Relaxed structures from a DFT study of Sn on C's site in B4C (Cm)

They can include metastable forms and reference structures, such as a clean host or a free molecule. Learned potentials proposed many of the starting structures, and made any amorphous part.

A periodic cell (B96C23Sn), relaxed in r2SCAN:
120
Lattice="-4.8622 0 8.8409 -8.7521 -5.594 -0.0004 8.7521 -5.594 0.0004" pbc="T T T"
B 8.719 -5.595 0.002
B 0.845 -9.756 0.524
B -3.575 -6.976 0.513
B 0.91 -7.043 0.51
B 5.234 -6.938 0.518
B -3.575 -4.207 0.513
B 5.239 -4.243 0.522
B 0.909 -4.143 0.512
B 0.849 -1.43 0.524
B -2.045 -7.551 1.304
B -6.4 -6.497 1.317
B 2.393 -6.481 1.327
B -6.403 -4.688 1.316
B 2.391 -4.702 1.329
B -2.053 -3.636 1.303
B -0.582 -10.283 1.444
B -2.015 -9.307 1.36
B -5.034 -7.54 1.37
B 3.785 -7.44 1.397
B -0.51 -6.556 1.396
B -0.517 -4.635 1.39
B 3.791 -3.74 1.405
B -5.039 -3.636 1.374
B -2.019 -1.878 1.36
B -0.581 -0.904 1.447
B 0.945 -9.775 2.278
B -3.698 -7.043 2.293
B 0.976 -7.034 2.276
B 5.297 -6.943 2.268
B 0.968 -4.158 2.281
B 5.303 -4.235 2.271
B -3.712 -4.135 2.293
B 0.948 -1.411 2.278
Sn -2.156 -5.579 2.697
B -2.616 -8.403 2.795
B -6.863 -5.592 2.791
B 1.898 -5.594 2.79
B -2.623 -2.777 2.794
B -4.408 -8.457 2.905
B -8.702 -5.594 2.913
B -4.414 -2.723 2.903
B 0.218 -5.603 3.024
C 1.071 -8.397 3.108
C 5.456 -5.59 3.093
C 1.068 -2.791 3.109
B -4.26 -5.592 3.356
B -0.277 -8.393 3.59
B 4.137 -5.593 3.623
B -0.281 -2.793 3.59
C -5.786 -5.593 3.976
C -1.626 -8.346 4.079
C 2.796 -5.595 4.109
C -1.632 -2.84 4.074
B -6.798 -8.373 4.427
C -5.086 -8.408 4.4
B -11.169 -5.594 4.409
C -9.444 -5.592 4.388
B -6.796 -2.813 4.428
C -5.086 -2.776 4.401
C -0.449 -5.616 4.531
B -3.012 -5.584 4.587
B -1.562 -9.732 4.94
B -5.875 -6.912 4.893
B -1.543 -6.931 4.944
B -5.875 -4.273 4.892
B -1.569 -4.257 4.941
B -1.56 -1.454 4.939
B 2.814 -6.963 4.963
B 2.813 -4.226 4.958
B -3.003 -10.279 5.844
B -4.43 -9.296 5.774
B -4.419 -7.509 5.793
B -7.353 -7.45 5.832
B -8.801 -6.496 5.755
B 0.017 -6.508 5.831
B -8.8 -4.695 5.752
B 0.004 -4.686 5.817
B -7.354 -3.735 5.834
B -4.422 -3.684 5.798
B -4.427 -1.897 5.775
B -3.002 -0.908 5.846
B 1.397 -7.508 5.881
B -3.001 -6.534 5.947
B 1.387 -3.677 5.875
B -3.004 -4.648 5.954
B -1.486 -9.763 6.684
B -5.854 -6.96 6.68
B -1.47 -7.011 6.688
B 2.898 -6.974 6.705
B -5.856 -4.228 6.681
B -1.469 -4.175 6.687
B 2.889 -4.217 6.7
B -1.486 -1.426 6.683
B -4.998 -8.393 7.219
B -9.374 -5.594 7.202
B -0.593 -5.593 7.243
B -4.994 -2.798 7.222
B -6.782 -8.381 7.32
B -11.172 -5.594 7.315
B -6.781 -2.807 7.319
B -2.383 -5.594 7.362
C -1.364 -8.384 7.494
C -5.739 -5.595 7.528
C 3.004 -5.595 7.515
C -1.358 -2.805 7.498
B -2.71 -8.403 7.956
B -7.097 -5.591 7.973
B 1.655 -5.586 7.956
B -2.702 -2.789 7.972
C -4.036 -8.4 8.499
C -8.437 -5.59 8.508
C 0.344 -5.585 8.524
C -4.034 -2.787 8.502
C -7.529 -8.402 8.801
B -0.512 -8.361 8.809
C -11.912 -5.592 8.802
B -4.863 -5.595 8.837
C -3.112 -5.595 8.826
C -7.543 -2.779 8.793
B -0.509 -2.825 8.812

A periodic cell (B96C23Sn, charge +2), relaxed in r2SCAN:
120
Lattice="-4.8622 0 8.8409 -8.7521 -5.594 -0.0004 8.7521 -5.594 0.0004" pbc="T T T"
B 8.708 -5.593 0.012
B 0.821 -9.753 0.53
B -3.605 -6.985 0.502
B 0.872 -7.048 0.522
B 5.232 -6.94 0.531
B -3.61 -4.203 0.503
B 5.236 -4.243 0.529
B 0.871 -4.137 0.523
B 0.825 -1.432 0.53
B -2.075 -7.549 1.327
B -6.421 -6.502 1.305
B 2.357 -6.481 1.334
B -6.423 -4.681 1.305
B 2.357 -4.705 1.334
B -2.074 -3.636 1.329
B -2.027 -9.304 1.391
B -5.068 -7.558 1.355
B 3.766 -7.426 1.402
B -0.538 -6.537 1.425
B -0.539 -4.646 1.422
B 3.767 -3.756 1.406
B -5.072 -3.619 1.363
B -2.028 -1.882 1.391
B -0.591 -10.28 1.464
B -0.59 -0.903 1.467
B 0.942 -9.77 2.287
B -3.759 -7.077 2.291
B 0.957 -7.033 2.295
B 5.276 -6.938 2.283
B 0.955 -4.152 2.296
B 5.279 -4.244 2.281
B -3.771 -4.107 2.299
B 0.944 -1.413 2.286
Sn -2.252 -5.589 2.581
B -2.646 -8.406 2.827
B -6.861 -5.591 2.784
B 1.862 -5.591 2.796
B -2.648 -2.776 2.83
B -4.439 -8.487 2.914
B -8.705 -5.593 2.933
B -4.441 -2.694 2.916
B -4.464 -5.593 3.042
B 0.147 -5.595 3.008
C 1.066 -8.394 3.115
C 5.433 -5.591 3.111
C 1.066 -2.79 3.115
B -0.281 -8.428 3.592
B 4.109 -5.591 3.641
B -0.281 -2.754 3.591
C -5.738 -5.593 3.974
C -1.632 -8.376 4.081
C 2.761 -5.591 4.11
C -1.632 -2.804 4.082
B -6.808 -8.376 4.434
C -5.1 -8.417 4.402
B -11.179 -5.593 4.416
C -9.448 -5.592 4.403
B -6.809 -2.81 4.436
C -5.101 -2.764 4.404
C -0.554 -5.595 4.541
B -2.273 -5.589 4.626
B -1.565 -9.75 4.949
B -5.865 -6.923 4.885
B -5.862 -4.261 4.885
B -1.563 -1.433 4.949
B -1.495 -7.06 5.016
B 2.798 -6.955 4.971
B 2.802 -4.228 4.969
B -1.502 -4.123 5.017
B -3.01 -10.28 5.85
B -4.43 -9.296 5.774
B -4.408 -7.498 5.758
B -7.355 -7.444 5.833
B -8.804 -6.494 5.768
B -8.804 -4.694 5.766
B 0 -4.672 5.848
B -7.354 -3.74 5.836
B -4.407 -3.688 5.761
B -4.43 -1.892 5.773
B 1.389 -7.508 5.89
B -2.987 -6.511 5.878
B 0 -6.517 5.853
B -2.987 -4.672 5.879
B 1.389 -3.675 5.889
B -3.01 -0.904 5.852
B -1.497 -9.762 6.694
B -5.846 -6.953 6.671
B -1.475 -7.017 6.732
B 2.892 -6.974 6.712
B -5.844 -4.232 6.671
B -1.476 -4.169 6.734
B 2.893 -4.211 6.709
B -1.496 -1.423 6.693
B -4.988 -8.38 7.21
B -9.386 -5.592 7.212
B -4.987 -2.804 7.211
B -6.778 -8.365 7.321
B -11.185 -5.593 7.322
B -2.413 -5.592 7.349
B -0.602 -5.593 7.261
B -6.778 -2.821 7.324
C -1.381 -8.389 7.515
C -5.75 -5.593 7.523
C 3.007 -5.592 7.522
C -1.379 -2.798 7.513
B -7.118 -5.592 7.939
B -2.724 -8.416 7.986
B 1.668 -5.595 7.979
B -2.721 -2.768 7.989
C -4.057 -8.393 8.512
C -8.445 -5.591 8.522
C 0.35 -5.594 8.532
C -4.055 -2.79 8.513
C -7.546 -8.379 8.807
B -0.528 -8.35 8.817
C -11.927 -5.591 8.805
B -4.887 -5.594 8.836
C -3.166 -5.591 8.821
C -7.544 -2.807 8.812
B -0.525 -2.837 8.813

A periodic cell (B96C23Sn, charge +4), relaxed in r2SCAN:
120
Lattice="-4.8622 0 8.8409 -8.7521 -5.594 -0.0004 8.7521 -5.594 0.0004" pbc="T T T"
C 1.761 -5.6 0.041
B 0.037 -5.596 0.057
B -3.442 -4.229 0.349
B -3.462 -6.978 0.352
B 0.866 -9.75 0.495
B 0.879 -7.046 0.537
B 5.251 -6.965 0.5
B 5.252 -4.231 0.493
B 0.88 -4.144 0.538
B 0.863 -1.436 0.492
B -1.987 -9.303 1.306
B -4.967 -7.496 1.306
B -1.984 -7.501 1.274
B -6.383 -6.496 1.287
B -6.38 -4.709 1.289
B -4.952 -3.724 1.321
B -1.959 -3.676 1.265
B -1.982 -1.88 1.303
B -0.568 -10.281 1.398
B 3.802 -7.493 1.4
B -0.581 -6.5 1.423
B 2.376 -6.512 1.371
B -0.573 -4.686 1.42
B 2.379 -4.697 1.362
B 3.798 -3.711 1.386
B -0.569 -0.898 1.398
B -3.459 -7.094 2.014
B -3.41 -4.072 2.014
B 0.946 -9.769 2.242
B 5.329 -6.966 2.245
B 5.322 -4.221 2.24
B 0.943 -1.42 2.238
B 0.928 -7.023 2.282
B 0.936 -4.168 2.279
B -2.543 -8.382 2.742
B -2.523 -2.79 2.745
B -4.372 -8.392 2.842
B -6.926 -5.597 2.764
B 1.808 -5.596 2.805
B -8.73 -5.594 2.863
B -0.002 -5.593 2.905
B -4.354 -2.8 2.862
C 1.058 -8.405 3.081
C 5.436 -5.594 3.057
C 1.065 -2.786 3.075
Sn -4.093 -5.591 3.335
B -0.29 -8.401 3.542
B 4.097 -5.593 3.542
B -0.278 -2.779 3.545
C -1.636 -8.365 4.056
C -6.007 -5.596 4.062
C 2.768 -5.594 4.081
C -1.622 -2.806 4.059
C -9.467 -5.589 4.339
C -5.093 -8.365 4.351
B 1.927 -8.392 4.384
C -0.732 -5.585 4.403
B 6.306 -5.591 4.376
C -5.086 -2.822 4.358
B 1.927 -2.801 4.382
B -2.392 -5.563 4.569
B -1.579 -9.749 4.899
B -1.553 -7.049 4.942
B 2.819 -6.962 4.917
B -5.994 -6.94 4.885
B -5.988 -4.253 4.889
B 2.819 -4.228 4.915
B -1.574 -1.429 4.899
B -1.542 -4.122 4.955
B -4.415 -9.288 5.743
B -8.831 -6.489 5.704
B -8.831 -4.695 5.703
B -4.414 -1.899 5.747
B -3.003 -10.277 5.821
B -7.418 -7.47 5.821
B -4.498 -7.489 5.754
B 1.367 -7.483 5.831
B -0.056 -6.5 5.768
B -0.055 -4.682 5.769
B -7.417 -3.713 5.823
B -4.498 -3.7 5.762
B 1.369 -3.703 5.834
B -3.001 -0.905 5.822
B -2.966 -6.493 5.93
B -2.957 -4.674 5.941
B -4.361 -5.578 6.391
B -1.49 -9.768 6.652
B -5.936 -7.031 6.679
B -1.472 -7.029 6.724
B 2.895 -6.956 6.665
B -5.935 -4.154 6.683
B -1.467 -4.152 6.73
B 2.899 -4.228 6.662
B -1.489 -1.417 6.651
B -5.002 -8.404 7.212
B -9.349 -5.592 7.151
B -0.579 -5.592 7.219
B -5.003 -2.779 7.217
B -6.805 -8.445 7.305
B -11.154 -5.594 7.296
B -6.804 -2.742 7.305
C -5.488 -5.59 7.448
C -1.371 -8.404 7.486
B -2.353 -5.591 7.452
C 3.023 -5.59 7.481
C -1.369 -2.783 7.482
B -6.97 -5.608 7.613
B -2.705 -8.431 7.998
B 1.698 -5.599 8.013
B -2.7 -2.751 8.002
C -8.259 -5.599 8.343
C -4.05 -8.376 8.483
C 0.349 -5.603 8.5
C -4.047 -2.809 8.486
C -7.509 -8.424 8.756
B -0.48 -8.379 8.771
C -11.891 -5.593 8.771
B 3.894 -5.592 8.801
C -7.502 -2.767 8.756
B -0.49 -2.823 8.768

A periodic cell (B96C23Sn, charge +4, atomic moments summing to 1.6 μB), relaxed in r2SCAN:
120
Lattice="-4.8622 0 8.8409 -8.7521 -5.594 -0.0004 8.7521 -5.594 0.0004" pbc="T T T"
B 0.028 -5.592 0.044
C 1.747 -5.593 0.012
B -3.447 -6.973 0.407
B -3.447 -4.217 0.404
B 0.869 -9.749 0.498
B 0.877 -7.043 0.525
B 5.248 -6.942 0.492
B 5.252 -4.244 0.49
B 0.875 -4.139 0.526
B 0.872 -1.436 0.497
B -1.984 -9.332 1.305
B -4.956 -7.503 1.345
B -1.968 -7.53 1.292
B -6.376 -6.495 1.306
B 2.375 -6.495 1.346
B -6.376 -4.694 1.303
B 2.376 -4.693 1.345
B -4.96 -3.683 1.343
B -1.968 -3.658 1.291
B -1.984 -1.858 1.302
B -0.563 -10.289 1.397
B 3.8 -7.455 1.391
B -0.581 -6.505 1.419
B -0.581 -4.676 1.415
B 3.8 -3.728 1.392
B -0.564 -0.896 1.399
B -3.427 -7.184 2.097
B -3.426 -4.005 2.095
B 0.942 -9.766 2.245
B 5.324 -6.934 2.236
B 5.325 -4.252 2.236
B 0.944 -1.42 2.244
B 0.935 -7.019 2.266
B 0.936 -4.167 2.267
B -2.535 -2.739 2.749
B -2.534 -8.448 2.75
B -6.938 -5.592 2.771
B 1.81 -5.593 2.789
B -4.363 -8.443 2.854
B -8.732 -5.593 2.87
B 0.007 -5.594 2.885
B -4.362 -2.742 2.854
C 1.063 -8.393 3.074
C 5.443 -5.593 3.074
C 1.066 -2.792 3.074
Sn -4.154 -5.591 3.253
B -0.283 -8.418 3.534
B 4.1 -5.596 3.542
B -0.281 -2.768 3.532
C -1.623 -8.399 4.059
C -6.023 -5.596 4.074
C 2.766 -5.593 4.071
C -1.621 -2.789 4.057
C -5.091 -8.385 4.352
B 1.922 -8.381 4.384
C -9.46 -5.594 4.355
C -0.72 -5.592 4.379
B 6.312 -5.595 4.39
C -5.091 -2.8 4.352
B 1.924 -2.811 4.383
B -2.361 -5.593 4.51
B -1.567 -9.761 4.916
B -1.55 -7.074 4.924
B 2.815 -6.955 4.917
B -5.999 -6.947 4.883
B -5.997 -4.244 4.884
B 2.818 -4.235 4.916
B -1.546 -4.116 4.926
B -1.565 -1.428 4.915
B -4.416 -9.301 5.748
B -4.497 -7.503 5.738
B -8.821 -6.492 5.722
B -8.82 -4.699 5.721
B -4.498 -3.687 5.738
B -4.416 -1.887 5.747
B -2.995 -10.282 5.834
B -7.417 -7.481 5.824
B 1.364 -7.478 5.832
B -0.062 -6.505 5.752
B -0.062 -4.684 5.752
B -7.417 -3.703 5.825
B 1.366 -3.708 5.834
B -2.995 -0.905 5.835
B -2.979 -6.506 5.884
B -2.976 -4.678 5.883
B -4.41 -5.586 6.325
B -1.481 -9.77 6.667
B -5.934 -7.035 6.674
B -1.482 -7.032 6.708
B 2.893 -6.953 6.667
B -1.481 -4.152 6.708
B 2.897 -4.232 6.666
B -5.932 -4.149 6.675
B -1.481 -1.418 6.666
B -4.998 -8.406 7.208
B -9.336 -5.594 7.175
B -0.591 -5.592 7.193
B -4.999 -2.776 7.211
B -6.804 -8.445 7.311
B -11.145 -5.595 7.31
B -6.804 -2.742 7.312
C -5.501 -5.589 7.433
B -2.363 -5.592 7.415
C -1.367 -8.4 7.489
C 3.03 -5.592 7.491
C -1.364 -2.791 7.49
B -6.974 -5.604 7.658
B -2.7 -8.431 8.004
B 1.694 -5.593 7.998
B -2.698 -2.752 8.002
C -8.257 -5.594 8.393
C -4.048 -8.379 8.481
C 0.34 -5.593 8.467
C -4.046 -2.803 8.48
C -7.502 -8.424 8.772
B -0.478 -8.37 8.782
C -11.879 -5.592 8.783
B 3.905 -5.594 8.805
C -7.499 -2.761 8.772
B -0.481 -2.816 8.784

A periodic cell (B96C23Sn, charge -2), relaxed in r2SCAN:
120
Lattice="-4.8622 0 8.8409 -8.7521 -5.594 -0.0004 8.7521 -5.594 0.0004" pbc="T T T"
B 8.724 -5.586 0.006
B 0.853 -9.753 0.529
B -3.692 -6.953 0.52
B 5.21 -6.94 0.498
B -3.562 -4.242 0.507
B 0.878 -4.161 0.535
B 5.216 -4.236 0.508
B 0.839 -1.431 0.529
B 0.717 -7.024 0.597
B -0.99 -6.405 0.912
B -2.194 -7.531 1.28
B -6.415 -6.518 1.325
B 2.345 -6.526 1.324
B -6.386 -4.707 1.308
B 2.371 -4.709 1.344
B -0.628 -4.586 1.289
B -2.076 -3.617 1.291
B -2.041 -1.858 1.334
B -0.576 -10.27 1.449
B -2.032 -9.291 1.353
B -5.061 -7.553 1.398
B 3.763 -7.466 1.385
B -5.01 -3.667 1.383
B 3.762 -3.747 1.418
B -0.592 -0.892 1.445
B 5.276 -6.937 2.246
B -3.673 -7.015 2.295
B -7.775 -4.204 2.281
B -3.629 -4.16 2.279
B 0.904 -4.246 2.336
B 5.288 -4.235 2.264
B 0.931 -1.427 2.281
B 1.052 -7.055 2.356
B -2.625 -8.402 2.787
B -6.831 -5.611 2.789
Sn -1.836 -5.642 2.835
B 2.019 -5.612 2.773
B -2.625 -2.752 2.769
B -4.407 -8.456 2.909
B -8.692 -5.594 2.918
B -4.399 -2.738 2.893
C 1.155 -8.458 3.109
C 5.476 -5.589 3.075
C 1.04 -2.819 3.11
B 0.469 -5.782 3.25
B -4.102 -5.562 3.305
B -0.206 -8.271 3.505
B 4.168 -5.584 3.62
B -0.303 -2.832 3.607
C -1.572 -8.337 4.04
C -5.718 -5.592 3.955
C 2.854 -5.597 4.148
C -1.669 -2.769 4.069
B -2.411 -11.164 4.404
B -6.806 -8.382 4.417
C -5.088 -8.417 4.399
C -9.434 -5.572 4.39
B -6.77 -2.825 4.443
C -5.064 -2.769 4.409
C -0.236 -5.839 4.549
B -2.946 -5.432 4.577
B -1.535 -9.715 4.924
B -1.524 -6.958 4.945
B -5.855 -6.915 4.872
B -5.844 -4.27 4.884
B -1.55 -1.406 4.936
B 2.832 -6.966 4.977
B 2.81 -4.225 4.964
B -1.78 -4.122 4.951
B -0.097 -4.684 5.723
B -2.99 -10.267 5.842
B -4.432 -9.294 5.785
B -4.419 -7.515 5.782
B -7.351 -7.442 5.809
B -8.783 -6.478 5.753
B -8.779 -4.681 5.757
B -7.338 -3.735 5.836
B -4.445 -3.671 5.828
B 1.349 -3.681 5.849
B -4.414 -1.889 5.788
B 1.419 -7.533 5.92
B 0.031 -6.578 5.883
B -3.014 -6.512 5.894
B -2.987 -0.887 5.851
B -3.079 -4.63 6.005
B -1.474 -9.756 6.683
B -10.217 -6.998 6.682
B -1.506 -7.003 6.709
B -5.854 -6.939 6.659
B -5.868 -4.23 6.664
B -1.492 -4.167 6.659
B 2.865 -4.209 6.703
B -5.85 -1.385 6.72
B -5.016 -8.384 7.22
B -9.297 -5.579 7.215
B -0.636 -5.586 7.226
B -5 -2.8 7.236
B -6.819 -8.364 7.303
B -11.136 -5.585 7.314
B -6.769 -2.83 7.328
C -5.723 -5.562 7.424
B -2.416 -5.586 7.364
C -1.411 -8.387 7.513
C 2.993 -5.589 7.529
C -1.384 -2.801 7.482
B -2.749 -8.353 8.007
B 1.637 -5.592 7.954
B -2.724 -2.792 7.965
B -6.843 -5.81 8.408
C -4.081 -8.372 8.532
C -8.377 -5.618 8.52
C 0.316 -5.581 8.501
C -4.04 -2.792 8.524
B -4.828 -5.548 8.699
C -7.611 -8.417 8.784
B -0.518 -8.379 8.807
C -11.903 -5.594 8.797
C -3.128 -5.574 8.837
C -7.563 -2.775 8.782
B -0.565 -2.824 8.823

A periodic cell (B96C23Sn, charge -2, atomic moments summing to 1.3 μB), relaxed in r2SCAN:
120
Lattice="-4.8622 0 8.8409 -8.7521 -5.594 -0.0004 8.7521 -5.594 0.0004" pbc="T T T"
C 1.72 -5.594 0.001
B 8.728 -5.585 0.008
B 0.859 -9.753 0.533
B -3.705 -6.974 0.512
B 5.221 -6.958 0.528
B -3.558 -4.255 0.491
B 5.212 -4.255 0.532
B 0.858 -4.154 0.522
B 0.843 -1.426 0.527
B 0.675 -7.032 0.613
B -1.024 -6.434 0.765
B -2.19 -7.566 1.25
B -0.622 -4.606 1.217
B -6.411 -6.517 1.32
B -6.381 -4.707 1.309
B -2.06 -3.621 1.272
B -2.031 -9.309 1.367
B -5.072 -7.572 1.395
B 3.76 -7.471 1.413
B 2.322 -6.51 1.369
B 2.352 -4.732 1.372
B 3.751 -3.772 1.435
B -4.999 -3.68 1.385
B -2.025 -1.867 1.356
B -0.57 -10.274 1.455
B -0.58 -0.891 1.452
B -3.702 -7.048 2.283
B 5.293 -6.957 2.268
B -7.771 -4.193 2.285
B -3.611 -4.17 2.276
B 0.892 -4.21 2.296
B 5.289 -4.247 2.282
B 0.945 -1.415 2.281
B 0.97 -7.04 2.37
Sn -1.926 -5.697 2.646
B -2.617 -8.402 2.793
B -6.817 -5.603 2.789
B 1.887 -5.606 2.819
B -2.597 -2.789 2.785
B -4.41 -8.469 2.92
B -8.682 -5.588 2.921
B -4.381 -2.751 2.899
C 1.156 -8.452 3.11
C 5.463 -5.606 3.095
C 1.067 -2.801 3.099
B 0.256 -5.681 3.225
B -4.083 -5.603 3.3
B -0.2 -8.151 3.462
B 4.135 -5.575 3.597
B -0.276 -2.834 3.574
C -1.559 -8.3 4.048
C -5.696 -5.588 3.959
C 2.812 -5.578 4.126
C -1.619 -2.844 4.084
B -6.801 -8.379 4.422
C -5.082 -8.416 4.411
B -11.152 -5.579 4.405
C -9.427 -5.576 4.386
B -6.768 -2.813 4.427
C -5.053 -2.761 4.397
B -2.865 -5.586 4.587
C -0.417 -5.585 4.625
B -1.519 -9.7 4.916
B -5.851 -6.912 4.879
B -5.828 -4.252 4.869
B -1.542 -1.442 4.937
B -1.582 -6.94 4.992
B 2.832 -6.947 4.958
B -1.589 -4.249 4.976
B 2.816 -4.221 4.972
B -2.977 -10.264 5.835
B -4.424 -9.295 5.791
B -4.421 -7.517 5.802
B -7.346 -7.435 5.812
B -8.781 -6.48 5.751
B -8.773 -4.68 5.75
B -7.334 -3.722 5.817
B -4.409 -3.651 5.789
B -4.409 -1.87 5.775
B -2.98 -0.887 5.843
B 1.396 -7.5 5.872
B -0.013 -6.508 5.885
B -0.017 -4.667 5.891
B 1.382 -3.664 5.886
B -3.027 -6.521 5.961
B -3.027 -4.659 5.958
B -5.847 -4.203 6.624
B -5.87 -9.794 6.714
B -1.467 -9.757 6.68
B -10.215 -7.004 6.68
B -1.492 -7.014 6.731
B 2.895 -6.961 6.702
B -5.852 -6.925 6.66
B -1.497 -4.174 6.722
B -5.006 -8.38 7.232
B -9.302 -5.583 7.209
B -4.994 -2.781 7.21
B -6.806 -8.355 7.321
B -11.134 -5.585 7.306
B -0.628 -5.595 7.288
B -6.779 -2.814 7.301
B -2.411 -5.597 7.396
C -5.704 -5.522 7.375
C -1.401 -8.396 7.524
C 2.991 -5.582 7.531
C -1.398 -2.792 7.501
B -2.739 -8.352 8.027
B 1.64 -5.598 7.972
B -2.736 -2.782 7.976
B -6.834 -5.837 8.33
C -4.074 -8.373 8.543
C -8.373 -5.638 8.503
C 0.328 -5.604 8.545
C -4.055 -2.78 8.514
B -4.805 -5.538 8.648
C -7.62 -8.44 8.787
B -0.516 -8.387 8.822
C -11.896 -5.592 8.795
C -7.554 -2.785 8.778
B -0.574 -2.847 8.831

A periodic cell (B96C23Sn, charge -4), relaxed in r2SCAN:
120
Lattice="-4.8622 0 8.8409 -8.7521 -5.594 -0.0004 8.7521 -5.594 0.0004" pbc="T T T"
B 8.719 -5.593 0.015
B 0.836 -9.751 0.544
B 5.215 -6.952 0.479
B -3.671 -6.935 0.512
B -3.66 -4.244 0.512
B 5.218 -4.232 0.48
B 0.836 -1.431 0.544
B 0.733 -7.016 0.648
B 0.745 -4.165 0.644
B -0.964 -6.43 0.98
B -0.939 -4.734 0.989
B -2.038 -9.282 1.327
B -2.18 -7.52 1.254
B -6.41 -6.504 1.331
B 2.438 -6.49 1.315
B -6.408 -4.682 1.33
B 2.44 -4.705 1.312
B -2.174 -3.662 1.261
B -2.04 -1.902 1.326
B -0.593 -10.276 1.449
B -5.042 -7.539 1.391
B 3.785 -7.448 1.378
B 3.786 -3.737 1.381
B -5.038 -3.645 1.396
B -0.595 -0.903 1.451
B 5.293 -6.952 2.234
B 5.297 -4.23 2.235
B -3.657 -6.993 2.287
B 1.131 -6.982 2.34
B -7.807 -4.181 2.301
B -3.653 -4.191 2.288
B 1.125 -4.213 2.341
B 0.945 -1.411 2.299
B 2.207 -5.596 2.728
B -2.642 -8.408 2.759
B -6.821 -5.592 2.804
B -2.639 -2.777 2.759
B -4.409 -8.442 2.884
B -8.7 -5.593 2.927
B -4.408 -2.744 2.885
Sn -1.488 -5.595 2.974
C 5.513 -5.591 3.037
C 1.08 -8.395 3.124
C 1.074 -2.794 3.121
B -3.989 -5.595 3.266
B 0.681 -5.6 3.27
B -0.29 -8.307 3.562
B 4.197 -5.597 3.553
B -0.294 -2.878 3.562
C -1.663 -8.407 4.048
C -5.694 -5.593 3.967
C -1.662 -2.776 4.051
C 2.94 -5.596 4.18
B -6.801 -8.368 4.438
C -5.085 -8.42 4.403
C -9.448 -5.593 4.4
B 6.323 -5.591 4.397
B -6.798 -2.823 4.44
C -5.085 -2.77 4.406
B -2.825 -5.604 4.547
C 0.168 -5.597 4.581
B -1.569 -9.757 4.928
B -1.752 -7.055 4.947
B -5.848 -6.913 4.882
B -5.846 -4.276 4.883
B -1.742 -4.132 4.949
B -1.564 -1.425 4.93
B 2.825 -6.971 4.975
B 2.826 -4.218 4.972
B -3.009 -10.284 5.847
B -4.436 -9.288 5.8
B -4.454 -7.51 5.817
B -7.351 -7.435 5.829
B -0.069 -6.585 5.763
B -8.799 -6.492 5.765
B -8.8 -4.694 5.762
B -0.06 -4.605 5.759
B -7.352 -3.748 5.833
B -4.453 -3.686 5.825
B -4.435 -1.907 5.799
B -3.009 -0.901 5.848
B 1.37 -7.537 5.893
B -3.086 -6.534 5.94
B -3.083 -4.66 5.934
B 1.368 -3.649 5.894
B -1.498 -9.766 6.685
B -1.522 -7.009 6.662
B 2.87 -6.985 6.718
B -5.876 -6.942 6.673
B -5.877 -4.253 6.679
B -1.52 -4.177 6.66
B 2.869 -4.204 6.716
B -1.494 -1.419 6.683
B -5.025 -8.38 7.244
B -9.316 -5.589 7.217
B -0.647 -5.59 7.191
B -5.021 -2.812 7.248
B -6.812 -8.353 7.317
B -11.155 -5.594 7.315
B -2.439 -5.593 7.342
B -6.806 -2.838 7.323
C -1.437 -8.379 7.497
C -5.741 -5.599 7.458
C 2.983 -5.594 7.537
C -1.43 -2.807 7.493
B 1.623 -5.595 7.947
B -2.767 -8.325 8.021
B -2.754 -2.846 8.034
C -8.416 -5.588 8.524
B -6.847 -5.599 8.537
C 0.299 -5.59 8.477
C -4.09 -8.37 8.563
C -4.082 -2.809 8.564
B -4.743 -5.588 8.666
C -7.611 -8.408 8.766
B -0.561 -8.371 8.808
C -11.913 -5.59 8.808
C -3.127 -5.585 8.818
C -7.613 -2.772 8.769
B -0.561 -2.814 8.808
